Relaxed structures: amorphous Ba0.6Si0.4O1.02N0.25 on 4H-SiC

The learned potential PET-MAD made the insulator by melting and quenching. DFT then relaxed each cell, the stacks only partly.

A periodic stack with two interfaces, and hydrogen caps where the channel is cut (Ba24C120H24N12O50Si136), relaxed in r2SCAN:
366
Lattice="9.2284 5.328 0 -9.2284 5.328 0 0 0 48.5733" pbc="T T T"
Si -0.03 5.31 0
Si 3.074 5.354 0.016
Si 1.547 7.985 0.032
Si -1.527 2.666 0.052
Si 4.636 2.729 0.074
Si 1.527 2.64 0.329
C -7.611 4.45 0.546
C -3.066 1.799 0.647
C -4.591 4.406 0.61
C 1.537 4.434 0.619
C 4.65 4.509 0.603
C -6.13 7.097 0.569
C -3.093 7.077 0.619
C -0.032 7.109 0.561
C -1.507 9.759 0.611
C 0.005 1.749 0.682
C -1.523 4.435 0.676
C 3.051 7.092 0.696
Si -3.081 1.782 2.507
Si -7.667 4.44 2.47
Si -4.614 4.426 2.485
Si -1.545 4.439 2.529
Si 1.535 4.444 2.547
Si 4.631 4.467 2.502
Si -6.146 7.09 2.531
Si -3.074 7.097 2.505
Si -0.013 7.107 2.49
Si 3.078 7.105 2.529
Si -1.533 9.763 2.49
Si -0.005 1.767 2.559
C -1.538 0.888 3.142
C 1.538 0.888 3.142
C -6.152 3.552 3.142
C -3.076 3.552 3.142
C 0 3.552 3.142
C 3.076 3.552 3.142
C 6.152 3.552 3.142
C -4.614 6.216 3.142
C -1.538 6.216 3.142
C 1.538 6.216 3.142
C 4.614 6.216 3.142
C 0 8.88 3.142
Si -1.538 0.888 5.036
Si 1.538 0.888 5.036
Si -6.152 3.552 5.036
Si -3.076 3.552 5.036
Si 0 3.552 5.036
Si 3.076 3.552 5.036
Si 6.152 3.552 5.036
Si -4.614 6.216 5.036
Si -1.538 6.216 5.036
Si 1.538 6.216 5.036
Si 4.614 6.216 5.036
Si 0 8.88 5.036
C -3.076 1.776 5.666
C 0 1.776 5.666
C 3.076 1.776 5.666
C -7.69 4.44 5.666
C -4.614 4.44 5.666
C -1.538 4.44 5.666
C 1.538 4.44 5.666
C 4.614 4.44 5.666
C 7.69 4.44 5.666
C -3.076 7.104 5.666
C 0 7.104 5.666
C 3.076 7.104 5.666
Si -3.076 1.776 7.554
Si 0 1.776 7.554
Si 3.076 1.776 7.554
Si -7.69 4.44 7.554
Si -4.614 4.44 7.554
Si -1.538 4.44 7.554
Si 1.538 4.44 7.554
Si 4.614 4.44 7.554
Si 7.69 4.44 7.554
Si -3.076 7.104 7.554
Si 0 7.104 7.554
Si 3.076 7.104 7.554
C 0 0 8.178
C -4.614 2.664 8.178
C -1.538 2.664 8.178
C 1.538 2.664 8.178
C 4.614 2.664 8.178
C -6.152 5.328 8.178
C -3.076 5.328 8.178
C 0 5.328 8.178
C 3.076 5.328 8.178
C 6.152 5.328 8.178
C -1.538 7.992 8.178
C 1.538 7.992 8.178
Si 0 0 10.071
Si -4.614 2.664 10.071
Si -1.538 2.664 10.071
Si 1.538 2.664 10.071
Si 4.614 2.664 10.071
Si -6.152 5.328 10.071
Si -3.076 5.328 10.071
Si 0 5.328 10.071
Si 3.076 5.328 10.071
Si 6.152 5.328 10.071
Si -1.538 7.992 10.071
Si 1.538 7.992 10.071
C -3.076 1.776 10.702
C 0 1.776 10.702
C 3.076 1.776 10.702
C -7.69 4.44 10.702
C -4.614 4.44 10.702
C -1.538 4.44 10.702
C 1.538 4.44 10.702
C 4.614 4.44 10.702
C 7.69 4.44 10.702
C -3.076 7.104 10.702
C 0 7.104 10.702
C 3.076 7.104 10.702
H -3.076 1.776 11.772
H 0 1.776 11.772
H 3.076 1.776 11.772
H -7.69 4.44 11.772
H -4.614 4.44 11.772
H -1.538 4.44 11.772
H 1.538 4.44 11.772
H 4.614 4.44 11.772
H 7.69 4.44 11.772
H -3.076 7.104 11.772
H 0 7.104 11.772
H 3.076 7.104 11.772
H -3.076 1.776 15.632
H 0 1.776 15.632
H 3.076 1.776 15.632
H -7.69 4.44 15.632
H -4.614 4.44 15.632
H -1.538 4.44 15.632
H 1.538 4.44 15.632
H 4.614 4.44 15.632
H 7.69 4.44 15.632
H -3.076 7.104 15.632
H 0 7.104 15.632
H 3.076 7.104 15.632
C -3.076 1.776 16.702
C 0 1.776 16.702
C 3.076 1.776 16.702
C -7.69 4.44 16.702
C -4.614 4.44 16.702
C -1.538 4.44 16.702
C 1.538 4.44 16.702
C 4.614 4.44 16.702
C 7.69 4.44 16.702
C -3.076 7.104 16.702
C 0 7.104 16.702
C 3.076 7.104 16.702
Si 0 0 17.333
Si -4.614 2.664 17.333
Si -1.538 2.664 17.333
Si 1.538 2.664 17.333
Si 4.614 2.664 17.333
Si -6.152 5.328 17.333
Si -3.076 5.328 17.333
Si 0 5.328 17.333
Si 3.076 5.328 17.333
Si 6.152 5.328 17.333
Si -1.538 7.992 17.333
Si 1.538 7.992 17.333
C 0 0 19.227
C -4.614 2.664 19.227
C -1.538 2.664 19.227
C 1.538 2.664 19.227
C 4.614 2.664 19.227
C -6.152 5.328 19.227
C -3.076 5.328 19.227
C 0 5.328 19.227
C 3.076 5.328 19.227
C 6.152 5.328 19.227
C -1.538 7.992 19.227
C 1.538 7.992 19.227
Si -3.076 1.776 19.85
Si 0 1.776 19.85
Si 3.076 1.776 19.85
Si -7.69 4.44 19.85
Si -4.614 4.44 19.85
Si -1.538 4.44 19.85
Si 1.538 4.44 19.85
Si 4.614 4.44 19.85
Si 7.69 4.44 19.85
Si -3.076 7.104 19.85
Si 0 7.104 19.85
Si 3.076 7.104 19.85
C -3.076 1.776 21.738
C 0 1.776 21.738
C 3.076 1.776 21.738
C -7.69 4.44 21.738
C -4.614 4.44 21.738
C -1.538 4.44 21.738
C 1.538 4.44 21.738
C 4.614 4.44 21.738
C 7.69 4.44 21.738
C -3.076 7.104 21.738
C 0 7.104 21.738
C 3.076 7.104 21.738
Si -1.538 0.888 22.369
Si 1.538 0.888 22.369
Si -6.152 3.552 22.369
Si -3.076 3.552 22.369
Si 0 3.552 22.369
Si 3.076 3.552 22.369
Si 6.152 3.552 22.369
Si -4.614 6.216 22.369
Si -1.538 6.216 22.369
Si 1.538 6.216 22.369
Si 4.614 6.216 22.369
Si 0 8.88 22.369
C -1.538 0.888 24.262
C 1.538 0.888 24.262
C -6.152 3.552 24.262
C -3.076 3.552 24.262
C 0 3.552 24.262
C 3.076 3.552 24.262
C 6.152 3.552 24.262
C -4.614 6.216 24.262
C -1.538 6.216 24.262
C 1.538 6.216 24.262
C 4.614 6.216 24.262
C 0 8.88 24.262
Si -4.609 4.43 24.818
Si -0.007 1.789 24.892
Si 3.078 1.795 24.857
Si -1.526 4.442 24.889
Si 1.526 4.44 24.916
Si 4.624 4.43 24.918
Si 7.685 4.44 24.887
Si -3.07 7.109 24.929
Si 0.009 7.101 24.94
Si 3.067 7.088 24.919
Si 6.147 7.097 24.878
Si 1.515 9.764 24.855
C 3.075 1.8 26.747
C -4.636 4.411 26.713
C 7.679 4.444 26.748
C 6.128 7.103 26.744
C -0.024 1.804 26.774
C -1.538 4.441 26.76
C 1.513 4.435 26.785
C 4.632 4.41 26.814
C 0.021 7.12 26.83
C 3.052 7.079 26.848
C 1.496 9.786 26.797
Si -6.167 5.351 26.928
C -3.065 7.092 26.855
Si -3.077 5.295 27.311
Si -0.067 0.047 27.36
Si -1.569 2.682 27.374
Si 3.066 5.263 27.397
Si 6.155 5.323 27.398
Si 4.588 7.952 27.368
Si 1.507 2.668 27.482
Si -0.011 5.343 27.515
Si -1.499 8.02 27.486
Si 1.534 8.014 27.543
Si -4.598 7.954 27.562
O -3.225 4.949 28.924
O -0.233 0.239 29.012
O -4.544 2.755 29.037
O 3.111 5.019 29.026
O 6.351 5.471 29.043
N -1.78 2.594 29.144
O -0.123 5.333 29.108
O -1.427 8.172 29.069
O 1.677 8.303 29.128
N 1.655 2.623 29.156
N -4.797 7.872 29.249
Si -1.599 0.943 29.708
Si 3.052 3.445 29.708
Si -3.195 3.466 29.693
Ba -6.402 5.421 29.912
Ba -2.198 6.538 30.715
Ba 0.018 3.761 31.146
Ba 2.562 6.55 31.1
O -3.28 3.81 31.227
Ba -0.066 9.065 31.164
O -1.403 0.823 31.277
O 2.832 3.788 31.288
O 0.213 6.748 32.039
O -6.862 5.239 32.143
O -2.76 8.141 32.52
Ba -5.138 7.456 32.816
Ba 6.024 5.295 33.235
O 3.723 6.574 33.371
Ba -4.79 3.561 33.575
O -0.367 4.025 33.72
Ba 0.444 1.093 33.949
Ba -1.214 7.173 34.257
O -2.287 2.314 34.45
O -1.201 9.856 34.69
O 2.43 2.424 34.838
Ba 1.991 5.131 34.806
Si -1.479 3.667 34.866
O -2.633 4.933 34.858
O 4.519 3.92 35.312
O -4.46 6.645 35.478
Si 3.708 2.592 35.838
Si -3.782 5.205 36.119
O -8.371 5.142 36.16
O -0.745 3.638 36.312
N -4.779 3.897 36.305
Si -0.678 9.835 36.292
Ba 5.452 6.583 36.545
O -0.504 8.197 36.611
O 1.979 6.113 37.067
O 3.325 2.685 37.386
N 7.608 5.307 37.44
O -2.925 5.703 37.4
Ba 2.164 8.549 37.351
Ba 0.635 1.929 37.737
Ba -3.061 8.269 37.71
Ba -0.481 5.859 38.227
O 4.851 6.802 38.983
Ba 3.123 4.828 39.13
Ba -3.947 4.051 39.224
O 0.679 4.034 39.544
O 5.11 3.513 39.967
Ba 7.015 5.604 40.046
O 0.039 1.619 40.394
O -1.809 3.552 40.433
N -1.667 7.661 40.36
Si -0.22 3.231 40.64
O -4.088 6.176 40.63
Si -3.385 7.623 40.77
Si -1.283 8.111 41.982
O 0.212 3.544 42.177
O -0.608 9.572 42.286
N -3.068 8.029 42.438
Ba -2.354 5.153 42.654
Ba 0.718 1.092 42.803
O -0.512 7.037 42.962
O 3.539 3.137 43.5
Si -4.152 8.124 43.737
Ba 1.424 4.751 44.067
O -4.377 4.26 44.528
Ba 5.455 7.11 44.543
O -1.243 0.988 44.659
O -1.164 4.258 44.708
O 5.866 3.887 44.834
O 2.708 6.929 44.753
Ba 0.01 8.709 44.884
N -3.818 6.823 44.969
Si -4.271 5.311 45.719
Si -3.327 8.08 46.009
Si -1.202 1.013 46.257
Si -1.448 4.266 46.252
Si 2.928 7.045 46.329
N 0.089 0.127 46.847
N -2.922 5.03 46.833
O -5.6 5.458 46.804
N -1.376 2.653 46.907
O -0.179 5.138 46.949
O 6.583 5.616 46.91
N 4.361 7.717 46.862
O -1.889 8.025 46.861
O 4.68 2.923 47.047
O 2.825 5.482 46.968
O 1.591 7.84 46.958
Si -6.021 5.309 48.408
Si -9.157 5.306 48.502
Si -3.06 5.258 48.542
Si 6.246 5.407 48.52
Si 4.59 7.939 48.501
Si -1.602 8.003 48.536
